Relaxed surfaces of Ba2Pt2Pd (Cmce)

Miller indices refer to the conventional cell with roughly a = 5.6 Å, b = 10.7 Å, c = 8.5 Å. A slab's termination, or an adsorbate's site, needn't be the most stable one. Unless it was free, the lattice is the bulk crystal's, which may come from another functional.

A (010) slab (8 Ba, 4 Pd and 8 Pt atoms), relaxed in RPBE:
20
Lattice="5.6539 0 0 0 8.7052 0 0 0 24.543" pbc="T T F"
Ba 2.827 0.45 7.83
Ba 0 3.903 7.83
Pt 1.413 6.529 8.805
Pt 4.24 6.529 8.805
Pd 2.827 4.361 9.642
Pd 0 8.697 9.642
Pt 1.413 2.176 10.36
Pt 4.24 2.176 10.36
Ba 0 5.156 11.332
Ba 2.827 7.902 11.332
Ba 0 0.804 13.211
Ba 2.827 3.549 13.211
Pt 1.413 6.529 14.183
Pt 4.24 6.529 14.183
Pd 2.827 0.009 14.901
Pd 0 4.344 14.901
Pt 1.413 2.176 15.738
Pt 4.24 2.176 15.738
Ba 2.827 4.803 16.713
Ba 0 8.255 16.713

A (010) slab with H added as an adsorbate (8 Ba, 1 H, 4 Pd and 8 Pt atoms), relaxed in RPBE with the first 10 atoms held:
21
Lattice="5.6539 0 0 0 8.7052 0 0 0 24.543" pbc="T T F"
Ba 2.827 0.45 6.58
Ba 0 3.903 6.58
Pt 1.413 6.529 7.555
Pt 4.24 6.529 7.555
Pd 2.827 4.361 8.392
Pd 0 8.697 8.392
Pt 1.413 2.176 9.11
Pt 4.24 2.176 9.11
Ba 0 5.156 10.082
Ba 2.827 7.902 10.082
Ba 0 0.804 11.959
Ba 2.827 3.566 11.989
Pt 1.41 6.578 12.914
Pt 4.244 6.578 12.914
Pd 2.827 0.019 13.732
Pd 0 4.403 13.682
Pt 1.355 2.234 14.572
Pt 4.299 2.234 14.572
H 2.827 1.447 15.232
Ba 2.827 4.918 15.451
Ba 0 8.233 15.476

A (010) slab with H added as an adsorbate (8 Ba, 1 H, 4 Pd and 8 Pt atoms), relaxed in RPBE with the first 10 atoms held:
21
Lattice="5.6539 0 0 0 8.7052 0 0 0 24.543" pbc="T T F"
Ba 2.827 0.45 6.58
Ba 0 3.903 6.58
Pt 1.413 6.529 7.555
Pt 4.24 6.529 7.555
Pd 2.827 4.361 8.392
Pd 0 8.697 8.392
Pt 1.413 2.176 9.11
Pt 4.24 2.176 9.11
Ba 0 5.156 10.082
Ba 2.827 7.902 10.082
Ba 5.648 0.8 11.975
Ba 2.832 3.553 11.975
Pt 1.413 6.529 12.912
Pt 4.24 6.529 12.935
Pd 2.833 0.034 13.563
Pd 5.648 4.318 13.563
Pt 1.413 2.176 14.454
Pt 4.24 2.176 14.455
Ba 2.716 4.877 15.534
Ba 0.111 8.181 15.534
H 1.413 6.529 17.023

A (010) slab with H added as an adsorbate (8 Ba, 1 H, 4 Pd and 8 Pt atoms), relaxed in RPBE with the first 10 atoms held:
21
Lattice="5.6539 0 0 0 8.7052 0 0 0 24.543" pbc="T T F"
Ba 2.827 0.45 6.58
Ba 0 3.903 6.58
Pt 1.413 6.529 7.555
Pt 4.24 6.529 7.555
Pd 2.827 4.361 8.392
Pd 0 8.697 8.392
Pt 1.413 2.176 9.11
Pt 4.24 2.176 9.11
Ba 0 5.156 10.082
Ba 2.827 7.902 10.082
Ba 0 0.851 11.959
Ba 2.827 3.592 11.991
Pt 1.422 6.569 12.919
Pt 4.232 6.569 12.919
Pd 0 4.354 13.521
Pd 2.827 0.071 13.615
Pt 1.41 2.232 14.465
Pt 4.244 2.232 14.465
Ba 0 8.148 15.434
Ba 2.827 4.861 15.633
H 0 5.923 16.788

A (010) slab with N added as an adsorbate (8 Ba, 1 N, 4 Pd and 8 Pt atoms), relaxed in RPBE with the first 10 atoms held:
21
Lattice="5.6539 0 0 0 8.7052 0 0 0 24.543" pbc="T T F"
Ba 2.827 0.45 6.58
Ba 0 3.903 6.58
Pt 1.413 6.529 7.555
Pt 4.24 6.529 7.555
Pd 2.827 4.361 8.392
Pd 0 8.697 8.392
Pt 1.413 2.176 9.11
Pt 4.24 2.176 9.11
Ba 0 5.156 10.082
Ba 2.827 7.902 10.082
Ba 0.001 0.773 11.96
Ba 2.828 3.547 12.005
Pt 1.433 6.489 12.87
Pt 4.225 6.489 12.871
Pd 2.829 8.692 13.651
Pd 0.003 4.427 13.842
Pt 1.473 2.098 14.665
Pt 4.186 2.098 14.664
Ba 0.003 8.009 15.361
N 0.002 3.219 15.497
Ba 2.83 4.738 15.663
